Relaxed structures from a DFT study of Si2H6 adsorbed on fluorinated wurtzite ZnO(10-10), with 11.9 F per nm²

They can include metastable forms and reference structures, such as a clean host or a free molecule. Learned potentials proposed many of the starting structures, and made any amorphous part.

A slab (F32H6O48Si2Zn64), relaxed in r2SCAN+rVV10 with the first 72 atoms held:
152
Lattice="12.9027 0 0 0 10.3924 0 0 0 34" pbc="T T F"
F 0.228 5.084 5
F 6.679 5.086 5.002
F 0.231 10.291 5
F 6.679 10.28 5.001
F 3.348 4.795 5.56
F 9.8 4.792 5.567
F 3.35 9.99 5.565
F 9.803 9.985 5.575
Zn 5.143 0.086 6.165
Zn 11.598 0.092 6.163
Zn 5.142 5.278 6.165
Zn 11.596 5.282 6.166
Zn 1.609 5.006 6.352
Zn 8.059 5.004 6.354
Zn 1.609 10.204 6.354
Zn 8.057 10.197 6.355
O 4.894 1.881 6.752
O 11.345 1.885 6.753
O 4.891 7.072 6.755
O 11.343 7.074 6.755
F 1.657 1.815 6.924
F 8.106 1.809 6.923
F 1.655 7.01 6.924
F 8.105 7.008 6.924
Zn 6.365 2.623 7.646
Zn 12.816 2.628 7.646
O 0.067 4.546 7.565
O 6.515 4.541 7.564
Zn 6.362 7.818 7.645
Zn 12.815 7.821 7.645
O 0.065 9.74 7.562
O 6.511 9.736 7.564
Zn 3.394 2.386 7.68
Zn 9.843 2.387 7.68
Zn 3.392 7.582 7.68
Zn 9.842 7.583 7.68
F 2.96 4.326 7.984
F 9.396 4.321 7.989
F 2.952 9.521 7.987
F 9.393 9.515 7.994
Zn 0.012 5.168 9.414
Zn 6.463 5.165 9.413
Zn 0.011 10.362 9.412
Zn 6.462 10.361 9.413
O 0.015 1.943 9.505
O 6.466 1.941 9.506
O 0.015 7.141 9.506
O 6.466 7.138 9.506
O 3.229 1.921 9.574
O 9.68 1.92 9.573
O 3.228 7.118 9.574
O 9.68 7.115 9.574
Zn 3.212 5.186 9.766
Zn 9.664 5.185 9.766
Zn 3.213 10.382 9.767
Zn 9.664 10.382 9.767
Zn 1.595 2.583 10.441
Zn 4.875 2.57 10.447
Zn 8.046 2.583 10.441
Zn 11.327 2.569 10.447
Zn 1.595 7.781 10.441
Zn 4.876 7.765 10.447
Zn 8.047 7.78 10.441
Zn 11.326 7.766 10.447
O 1.552 4.545 10.519
O 4.884 4.542 10.481
O 8.002 4.544 10.52
O 11.336 4.541 10.481
O 1.551 9.742 10.519
O 4.884 9.737 10.481
O 8.002 9.741 10.52
O 11.336 9.738 10.481
O 1.548 1.959 12.31
O 4.893 1.954 12.343
O 8.001 1.968 12.308
O 11.344 1.952 12.341
Zn 4.917 5.181 12.34
Zn 11.354 5.184 12.344
O 1.543 7.153 12.315
O 4.892 7.154 12.346
O 8.004 7.162 12.311
O 11.346 7.157 12.349
Zn 4.897 10.37 12.347
Zn 11.36 10.368 12.348
Zn 8.014 0.005 12.369
Zn 1.569 5.188 12.378
Zn 8.026 5.199 12.377
Zn 1.569 10.386 12.379
Zn 3.214 2.603 13.048
Zn 9.669 2.61 13.039
Zn 3.209 7.778 13.064
Zn 9.669 7.803 13.055
O 3.249 4.541 13.189
O 9.69 4.545 13.217
O 3.234 9.718 13.205
O 9.68 9.743 13.199
O 0 4.554 13.332
O 6.466 4.558 13.341
O 0.01 9.731 13.332
O 6.459 9.754 13.334
Zn 0.013 2.582 13.425
Zn 6.466 2.588 13.418
Zn 6.467 7.784 13.419
Zn 0.018 7.762 13.45
F 2.966 1.714 14.817
F 9.395 1.776 14.827
F 9.428 6.942 14.836
F 2.943 6.929 14.853
Zn 3.423 4.997 15.084
Zn 9.873 4.995 15.112
Zn 3.397 10.153 15.102
Zn 9.825 10.225 15.085
Zn 12.81 0.017 15.188
Zn 6.361 0.065 15.18
Zn 6.371 5.242 15.197
Zn 12.834 5.232 15.195
O 0.051 1.934 15.263
O 6.524 1.979 15.271
O 0.05 7.153 15.318
O 6.52 7.162 15.268
F 1.681 4.288 15.691
F 8.13 4.444 15.89
F 1.663 9.606 15.866
F 8.105 9.637 15.877
O 11.296 9.723 16.047
O 4.885 4.51 16.08
O 11.351 4.498 16.086
O 4.892 9.713 16.068
Zn 1.639 2.366 16.421
Zn 8.074 2.446 16.471
Zn 8.058 7.639 16.457
Zn 1.585 7.607 16.559
Zn 5.151 2.711 16.656
Zn 11.613 2.696 16.662
Zn 5.158 7.925 16.66
Zn 11.557 7.94 16.651
F 3.369 2.195 17.249
F 9.813 2.214 17.258
F 9.78 7.438 17.267
F 3.37 7.492 17.282
H 1.304 5.755 17.533
F 0.285 2.53 17.801
F 6.694 2.555 17.824
F 6.691 7.735 17.828
F 0.18 8.049 17.842
H 11.28 3.921 19.036
Si 1.214 5.447 19.008
H 11.087 6.328 19.141
H 2.06 4.244 19.199
Si 11.871 5.157 19.603
H 1.812 6.601 19.715
H 11.798 5.08 21.084

A slab (F32H6O48Si2Zn64), relaxed in r2SCAN+rVV10 with the first 72 atoms held:
152
Lattice="12.9027 0 0 0 10.3924 0 0 0 34" pbc="T T F"
F 0.228 5.084 5
F 6.679 5.086 5.002
F 0.231 10.291 5
F 6.679 10.28 5.001
F 3.348 4.795 5.56
F 9.8 4.792 5.567
F 3.35 9.99 5.565
F 9.803 9.985 5.575
Zn 5.143 0.086 6.165
Zn 11.598 0.092 6.163
Zn 5.142 5.278 6.165
Zn 11.596 5.282 6.166
Zn 1.609 5.006 6.352
Zn 8.059 5.004 6.354
Zn 1.609 10.204 6.354
Zn 8.057 10.197 6.355
O 4.894 1.881 6.752
O 11.345 1.885 6.753
O 4.891 7.072 6.755
O 11.343 7.074 6.755
F 1.657 1.815 6.924
F 8.106 1.809 6.923
F 1.655 7.01 6.924
F 8.105 7.008 6.924
Zn 6.365 2.623 7.646
Zn 12.816 2.628 7.646
O 0.067 4.546 7.565
O 6.515 4.541 7.564
Zn 6.362 7.818 7.645
Zn 12.815 7.821 7.645
O 0.065 9.74 7.562
O 6.511 9.736 7.564
Zn 3.394 2.386 7.68
Zn 9.843 2.387 7.68
Zn 3.392 7.582 7.68
Zn 9.842 7.583 7.68
F 2.96 4.326 7.984
F 9.396 4.321 7.989
F 2.952 9.521 7.987
F 9.393 9.515 7.994
Zn 0.012 5.168 9.414
Zn 6.463 5.165 9.413
Zn 0.011 10.362 9.412
Zn 6.462 10.361 9.413
O 0.015 1.943 9.505
O 6.466 1.941 9.506
O 0.015 7.141 9.506
O 6.466 7.138 9.506
O 3.229 1.921 9.574
O 9.68 1.92 9.573
O 3.228 7.118 9.574
O 9.68 7.115 9.574
Zn 3.212 5.186 9.766
Zn 9.664 5.185 9.766
Zn 3.213 10.382 9.767
Zn 9.664 10.382 9.767
Zn 1.595 2.583 10.441
Zn 4.875 2.57 10.447
Zn 8.046 2.583 10.441
Zn 11.327 2.569 10.447
Zn 1.595 7.781 10.441
Zn 4.876 7.765 10.447
Zn 8.047 7.78 10.441
Zn 11.326 7.766 10.447
O 1.552 4.545 10.519
O 4.884 4.542 10.481
O 8.002 4.544 10.52
O 11.336 4.541 10.481
O 1.551 9.742 10.519
O 4.884 9.737 10.481
O 8.002 9.741 10.52
O 11.336 9.738 10.481
O 1.551 1.971 12.31
O 4.894 1.955 12.345
O 7.998 1.956 12.311
O 11.345 1.952 12.344
Zn 4.9 5.179 12.344
Zn 11.364 5.184 12.34
O 1.55 7.165 12.311
O 4.896 7.155 12.349
O 7.998 7.154 12.316
O 11.343 7.158 12.348
Zn 4.912 10.373 12.345
Zn 1.565 0.008 12.367
Zn 1.563 5.202 12.372
Zn 8.021 5.189 12.375
Zn 8.024 10.383 12.381
Zn 11.347 10.368 12.35
Zn 3.22 2.611 13.045
Zn 9.665 2.6 13.048
Zn 3.218 7.809 13.043
Zn 9.661 7.779 13.075
O 3.227 4.549 13.201
O 9.7 4.538 13.186
O 3.232 9.747 13.196
O 9.687 9.719 13.218
O 6.454 4.548 13.32
O 0.009 4.566 13.346
O 6.462 9.73 13.333
O 0.011 9.752 13.331
Zn 0.014 2.596 13.415
Zn 6.468 2.578 13.435
Zn 0.016 7.783 13.425
Zn 6.471 7.761 13.446
F 9.411 1.722 14.819
F 2.961 1.774 14.836
F 2.971 6.964 14.835
F 9.393 6.919 14.859
Zn 3.388 5.011 15.093
Zn 9.864 4.987 15.083
Zn 3.382 10.219 15.081
Zn 9.845 10.163 15.117
Zn 12.832 0.075 15.169
Zn 6.376 5.24 15.178
Zn 12.8 5.247 15.206
Zn 6.361 10.391 15.192
O 6.504 1.917 15.276
O 0.084 1.989 15.267
O 0.07 7.166 15.277
O 6.506 7.156 15.314
F 8.118 4.285 15.681
F 1.664 4.46 15.899
F 1.664 9.627 15.874
F 8.113 9.598 15.882
O 4.882 4.473 16.007
O 11.322 4.491 16.081
O 4.845 9.711 16.058
O 11.358 9.754 16.071
Zn 8.074 2.379 16.439
Zn 1.618 2.459 16.478
Zn 1.625 7.631 16.465
Zn 5.141 2.693 16.627
Zn 8.039 7.595 16.575
Zn 5.105 7.922 16.645
Zn 11.591 2.69 16.652
Zn 11.635 7.967 16.662
F 3.354 2.238 17.271
F 9.805 2.174 17.253
F 3.347 7.378 17.278
F 9.843 7.569 17.274
H 7.906 5.81 17.51
F 0.229 2.544 17.825
F 6.705 2.638 17.803
F 0.261 7.762 17.832
F 6.608 7.964 17.867
H 4.903 4.844 18.601
H 8.869 4.232 18.97
Si 7.992 5.43 18.974
H 8.673 6.55 19.66
Si 5.817 5.051 19.752
H 5.365 6.239 20.516
H 5.795 3.857 20.63

A slab (F32H6O48Si2Zn64), relaxed in r2SCAN+rVV10 with the first 72 atoms held:
152
Lattice="12.9027 0 0 0 10.3924 0 0 0 34" pbc="T T F"
F 0.228 5.084 5
F 6.679 5.086 5.002
F 0.231 10.291 5
F 6.679 10.28 5.001
F 3.348 4.795 5.56
F 9.8 4.792 5.567
F 3.35 9.99 5.565
F 9.803 9.985 5.575
Zn 5.143 0.086 6.165
Zn 11.598 0.092 6.163
Zn 5.142 5.278 6.165
Zn 11.596 5.282 6.166
Zn 1.609 5.006 6.352
Zn 8.059 5.004 6.354
Zn 1.609 10.204 6.354
Zn 8.057 10.197 6.355
O 4.894 1.881 6.752
O 11.345 1.885 6.753
O 4.891 7.072 6.755
O 11.343 7.074 6.755
F 1.657 1.815 6.924
F 8.106 1.809 6.923
F 1.655 7.01 6.924
F 8.105 7.008 6.924
Zn 6.365 2.623 7.646
Zn 12.816 2.628 7.646
O 0.067 4.546 7.565
O 6.515 4.541 7.564
Zn 6.362 7.818 7.645
Zn 12.815 7.821 7.645
O 0.065 9.74 7.562
O 6.511 9.736 7.564
Zn 3.394 2.386 7.68
Zn 9.843 2.387 7.68
Zn 3.392 7.582 7.68
Zn 9.842 7.583 7.68
F 2.96 4.326 7.984
F 9.396 4.321 7.989
F 2.952 9.521 7.987
F 9.393 9.515 7.994
Zn 0.012 5.168 9.414
Zn 6.463 5.165 9.413
Zn 0.011 10.362 9.412
Zn 6.462 10.361 9.413
O 0.015 1.943 9.505
O 6.466 1.941 9.506
O 0.015 7.141 9.506
O 6.466 7.138 9.506
O 3.229 1.921 9.574
O 9.68 1.92 9.573
O 3.228 7.118 9.574
O 9.68 7.115 9.574
Zn 3.212 5.186 9.766
Zn 9.664 5.185 9.766
Zn 3.213 10.382 9.767
Zn 9.664 10.382 9.767
Zn 1.595 2.583 10.441
Zn 4.875 2.57 10.447
Zn 8.046 2.583 10.441
Zn 11.327 2.569 10.447
Zn 1.595 7.781 10.441
Zn 4.876 7.765 10.447
Zn 8.047 7.78 10.441
Zn 11.326 7.766 10.447
O 1.552 4.545 10.519
O 4.884 4.542 10.481
O 8.002 4.544 10.52
O 11.336 4.541 10.481
O 1.551 9.742 10.519
O 4.884 9.737 10.481
O 8.002 9.741 10.52
O 11.336 9.738 10.481
O 1.547 1.956 12.311
O 4.894 1.953 12.344
O 8.002 1.971 12.31
O 11.346 1.955 12.345
Zn 4.912 5.185 12.34
Zn 11.351 5.179 12.344
O 1.548 7.154 12.316
O 4.892 7.159 12.349
O 8.002 7.166 12.312
O 11.347 7.155 12.348
Zn 4.896 10.368 12.35
Zn 11.364 10.373 12.346
Zn 8.017 0.009 12.367
Zn 1.571 5.189 12.375
Zn 8.014 5.203 12.372
Zn 1.573 10.384 12.381
Zn 3.213 2.6 13.048
Zn 9.671 2.612 13.045
Zn 9.67 7.809 13.043
Zn 3.21 7.779 13.076
O 3.248 4.538 13.186
O 9.678 4.549 13.2
O 3.236 9.72 13.218
O 9.684 9.747 13.196
O 0.003 4.548 13.319
O 6.459 4.568 13.348
O 0.011 9.73 13.332
O 6.463 9.753 13.33
Zn 0.017 2.579 13.436
Zn 6.466 2.598 13.414
Zn 0.02 7.761 13.445
Zn 6.468 7.784 13.425
F 2.959 1.723 14.819
F 9.415 1.775 14.836
F 9.423 6.965 14.835
F 2.941 6.918 14.86
Zn 3.412 4.986 15.083
Zn 9.837 5.012 15.091
Zn 3.395 10.165 15.118
Zn 9.835 10.22 15.082
Zn 6.384 0.078 15.167
Zn 6.348 5.249 15.208
Zn 12.826 5.24 15.178
Zn 12.814 10.39 15.191
O 0.052 1.916 15.277
O 6.537 1.992 15.267
O 0.055 7.156 15.313
O 6.522 7.168 15.278
F 1.665 4.285 15.679
F 8.114 4.462 15.901
F 1.662 9.598 15.88
F 8.117 9.629 15.874
O 11.332 4.471 16.003
O 4.87 4.492 16.081
O 11.298 9.71 16.058
O 4.909 9.761 16.071
Zn 1.621 2.381 16.44
Zn 8.07 2.46 16.479
Zn 8.078 7.632 16.465
Zn 11.591 2.693 16.625
Zn 1.591 7.594 16.572
Zn 11.558 7.922 16.645
Zn 5.139 2.691 16.652
Zn 5.188 7.974 16.662
F 3.352 2.176 17.253
F 9.805 2.239 17.273
F 9.8 7.379 17.278
F 3.396 7.581 17.272
H 1.486 5.815 17.507
F 6.68 2.544 17.825
F 0.252 2.65 17.802
F 6.716 7.766 17.833
F 0.161 7.959 17.867
H 11.368 4.928 18.571
H 2.419 4.237 18.985
Si 1.557 5.445 18.974
Si 12.273 5.105 19.735
H 2.248 6.562 19.656
H 11.839 6.296 20.505
H 12.216 3.903 20.601

A slab (F32H6O48Si2Zn64), relaxed in r2SCAN+rVV10 with the first 72 atoms held:
152
Lattice="12.9027 0 0 0 10.3924 0 0 0 34" pbc="T T F"
F 0.228 5.084 5
F 6.679 5.086 5.002
F 0.231 10.291 5
F 6.679 10.28 5.001
F 3.348 4.795 5.56
F 9.8 4.792 5.567
F 3.35 9.99 5.565
F 9.803 9.985 5.575
Zn 5.143 0.086 6.165
Zn 11.598 0.092 6.163
Zn 5.142 5.278 6.165
Zn 11.596 5.282 6.166
Zn 1.609 5.006 6.352
Zn 8.059 5.004 6.354
Zn 1.609 10.204 6.354
Zn 8.057 10.197 6.355
O 4.894 1.881 6.752
O 11.345 1.885 6.753
O 4.891 7.072 6.755
O 11.343 7.074 6.755
F 1.657 1.815 6.924
F 8.106 1.809 6.923
F 1.655 7.01 6.924
F 8.105 7.008 6.924
Zn 6.365 2.623 7.646
Zn 12.816 2.628 7.646
O 0.067 4.546 7.565
O 6.515 4.541 7.564
Zn 6.362 7.818 7.645
Zn 12.815 7.821 7.645
O 0.065 9.74 7.562
O 6.511 9.736 7.564
Zn 3.394 2.386 7.68
Zn 9.843 2.387 7.68
Zn 3.392 7.582 7.68
Zn 9.842 7.583 7.68
F 2.96 4.326 7.984
F 9.396 4.321 7.989
F 2.952 9.521 7.987
F 9.393 9.515 7.994
Zn 0.012 5.168 9.414
Zn 6.463 5.165 9.413
Zn 0.011 10.362 9.412
Zn 6.462 10.361 9.413
O 0.015 1.943 9.505
O 6.466 1.941 9.506
O 0.015 7.141 9.506
O 6.466 7.138 9.506
O 3.229 1.921 9.574
O 9.68 1.92 9.573
O 3.228 7.118 9.574
O 9.68 7.115 9.574
Zn 3.212 5.186 9.766
Zn 9.664 5.185 9.766
Zn 3.213 10.382 9.767
Zn 9.664 10.382 9.767
Zn 1.595 2.583 10.441
Zn 4.875 2.57 10.447
Zn 8.046 2.583 10.441
Zn 11.327 2.569 10.447
Zn 1.595 7.781 10.441
Zn 4.876 7.765 10.447
Zn 8.047 7.78 10.441
Zn 11.326 7.766 10.447
O 1.552 4.545 10.519
O 4.884 4.542 10.481
O 8.002 4.544 10.52
O 11.336 4.541 10.481
O 1.551 9.742 10.519
O 4.884 9.737 10.481
O 8.002 9.741 10.52
O 11.336 9.738 10.481
O 1.547 1.972 12.311
O 4.889 1.954 12.34
O 7.996 1.953 12.304
O 11.347 1.951 12.343
Zn 4.898 5.179 12.345
Zn 11.363 5.186 12.34
O 1.55 7.163 12.312
O 4.896 7.153 12.347
O 8.005 7.154 12.317
Zn 4.913 10.372 12.344
Zn 1.566 0.009 12.367
Zn 1.566 5.2 12.377
Zn 8.016 5.19 12.375
O 11.344 7.159 12.351
Zn 8.028 10.38 12.382
Zn 11.35 10.365 12.351
Zn 3.217 2.611 13.042
Zn 9.664 2.599 13.034
Zn 3.218 7.808 13.042
Zn 9.665 7.779 13.085
O 3.23 4.547 13.215
O 9.695 4.537 13.184
O 3.233 9.745 13.193
O 9.69 9.719 13.222
O 6.452 4.547 13.326
O 0.014 9.749 13.33
O 6.462 9.729 13.328
Zn 0.011 2.601 13.418
Zn 6.465 2.576 13.42
O 0.006 4.572 13.35
Zn 0.018 7.779 13.433
Zn 6.473 7.761 13.441
F 9.384 1.727 14.799
F 2.966 1.769 14.83
F 2.971 6.958 14.83
F 9.412 6.913 14.876
Zn 3.4 5.006 15.109
Zn 9.857 4.965 15.079
Zn 3.395 10.215 15.079
Zn 9.852 10.184 15.12
Zn 6.358 0.007 15.185
Zn 12.841 0.089 15.163
Zn 6.369 5.228 15.187
Zn 12.797 5.243 15.216
O 6.487 1.926 15.257
O 0.084 2.002 15.271
O 6.527 7.143 15.301
O 0.071 7.163 15.29
F 8.112 4.303 15.729
F 1.665 4.459 15.902
F 1.671 9.634 15.858
F 8.114 9.614 15.868
O 4.856 9.691 16.05
O 4.883 4.494 16.064
O 11.316 4.48 16.082
O 11.367 9.773 16.066
Zn 8.06 2.365 16.427
Zn 1.631 2.449 16.465
Zn 1.641 7.641 16.457
Zn 8.058 7.609 16.543
Zn 5.149 2.697 16.641
Zn 5.123 7.905 16.643
Zn 11.6 2.693 16.7
Zn 11.655 7.992 16.669
F 9.795 2.134 17.223
F 3.362 2.224 17.265
F 3.359 7.373 17.269
F 9.847 7.641 17.282
H 8.219 5.729 17.697
F 0.264 2.51 17.832
F 6.706 2.557 17.801
F 0.295 7.849 17.831
F 6.64 7.911 17.839
H 11.76 5.873 18.682
H 11.034 3.57 18.944
Si 8.604 5.636 19.151
Si 10.832 4.967 19.403
H 7.661 4.662 19.751
H 8.41 6.973 19.756
H 11.147 5.014 20.853

A slab (F32H6O48Si2Zn64), relaxed in r2SCAN+rVV10 with the first 72 atoms held:
152
Lattice="12.9027 0 0 0 10.3924 0 0 0 34" pbc="T T F"
F 0.228 5.084 5
F 6.679 5.086 5.002
F 0.231 10.291 5
F 6.679 10.28 5.001
F 3.348 4.795 5.56
F 9.8 4.792 5.567
F 3.35 9.99 5.565
F 9.803 9.985 5.575
Zn 5.143 0.086 6.165
Zn 11.598 0.092 6.163
Zn 5.142 5.278 6.165
Zn 11.596 5.282 6.166
Zn 1.609 5.006 6.352
Zn 8.059 5.004 6.354
Zn 1.609 10.204 6.354
Zn 8.057 10.197 6.355
O 4.894 1.881 6.752
O 11.345 1.885 6.753
O 4.891 7.072 6.755
O 11.343 7.074 6.755
F 1.657 1.815 6.924
F 8.106 1.809 6.923
F 1.655 7.01 6.924
F 8.105 7.008 6.924
Zn 6.365 2.623 7.646
Zn 12.816 2.628 7.646
O 0.067 4.546 7.565
O 6.515 4.541 7.564
Zn 6.362 7.818 7.645
Zn 12.815 7.821 7.645
O 0.065 9.74 7.562
O 6.511 9.736 7.564
Zn 3.394 2.386 7.68
Zn 9.843 2.387 7.68
Zn 3.392 7.582 7.68
Zn 9.842 7.583 7.68
F 2.96 4.326 7.984
F 9.396 4.321 7.989
F 2.952 9.521 7.987
F 9.393 9.515 7.994
Zn 0.012 5.168 9.414
Zn 6.463 5.165 9.413
Zn 0.011 10.362 9.412
Zn 6.462 10.361 9.413
O 0.015 1.943 9.505
O 6.466 1.941 9.506
O 0.015 7.141 9.506
O 6.466 7.138 9.506
O 3.229 1.921 9.574
O 9.68 1.92 9.573
O 3.228 7.118 9.574
O 9.68 7.115 9.574
Zn 3.212 5.186 9.766
Zn 9.664 5.185 9.766
Zn 3.213 10.382 9.767
Zn 9.664 10.382 9.767
Zn 1.595 2.583 10.441
Zn 4.875 2.57 10.447
Zn 8.046 2.583 10.441
Zn 11.327 2.569 10.447
Zn 1.595 7.781 10.441
Zn 4.876 7.765 10.447
Zn 8.047 7.78 10.441
Zn 11.326 7.766 10.447
O 1.552 4.545 10.519
O 4.884 4.542 10.481
O 8.002 4.544 10.52
O 11.336 4.541 10.481
O 1.551 9.742 10.519
O 4.884 9.737 10.481
O 8.002 9.741 10.52
O 11.336 9.738 10.481
Zn 4.912 0 12.317
O 1.559 1.972 12.345
Zn 4.903 5.193 12.313
Zn 8.028 5.228 12.337
Zn 11.363 5.197 12.324
O 1.533 7.16 12.332
O 7.982 7.194 12.343
Zn 11.338 10.379 12.336
Zn 1.564 0.004 12.354
O 4.907 1.967 12.369
O 8.01 1.963 12.355
O 11.352 1.963 12.362
Zn 1.556 5.196 12.359
O 4.903 7.165 12.369
O 11.338 7.171 12.363
Zn 8.005 10.389 12.371
Zn 3.231 2.62 13.032
Zn 9.674 2.65 13.021
Zn 3.208 7.796 13.007
Zn 9.661 7.825 13.044
O 3.239 4.561 13.248
O 9.683 4.589 13.22
O 3.249 9.737 13.221
O 6.462 4.54 13.311
O 9.668 9.767 13.27
Zn 0.011 2.61 13.385
Zn 6.474 2.576 13.43
O 0.007 4.575 13.377
Zn 0.002 7.798 13.415
Zn 6.451 7.85 13.418
O 0.009 9.778 13.364
O 6.43 9.832 13.447
F 3.016 1.751 14.882
F 9.686 1.875 14.912
F 2.954 7.094 14.901
F 9.447 7.062 14.906
Zn 6.502 5.32 15.038
Zn 3.396 5.124 15.058
Zn 9.882 5.119 15.071
Zn 3.39 10.151 15.055
Zn 9.839 10.191 15.136
Zn 12.834 0.056 15.176
Zn 6.381 0.17 15.24
Zn 12.77 5.308 15.193
O 0.013 7.233 15.316
O 6.53 7.247 15.291
O 0.061 2.022 15.352
O 6.481 2.118 15.406
F 1.673 4.576 15.947
F 8.155 4.556 15.917
F 1.693 9.686 15.964
F 8.078 9.754 16.03
O 11.31 4.507 16.088
Zn 1.69 2.566 16.242
Zn 11.274 2.619 16.206
O 4.918 5.017 16.176
O 11.339 9.895 16.191
O 4.827 9.919 16.288
Zn 1.592 7.662 16.476
Zn 8.051 7.696 16.498
Zn 8.023 2.605 16.572
Zn 5.186 3.123 16.691
Zn 11.585 8.043 16.668
Zn 5.142 6.985 16.776
F 3.35 2.685 17.225
F 3.355 7.478 17.347
F 9.789 7.629 17.336
F 9.723 2.28 17.367
F 6.688 3.089 17.907
F 6.698 7.326 17.883
F 0.237 7.834 17.865
Si 4.609 10.211 17.919
F 0.573 2.202 18.128
H 3.166 10.391 18.2
H 5.348 1.061 18.264
H 5.159 9.095 18.714
H 0.57 10.151 18.658
Si 0.095 1.042 19.199
H 11.528 1.145 19.251
H 0.736 1.401 20.477
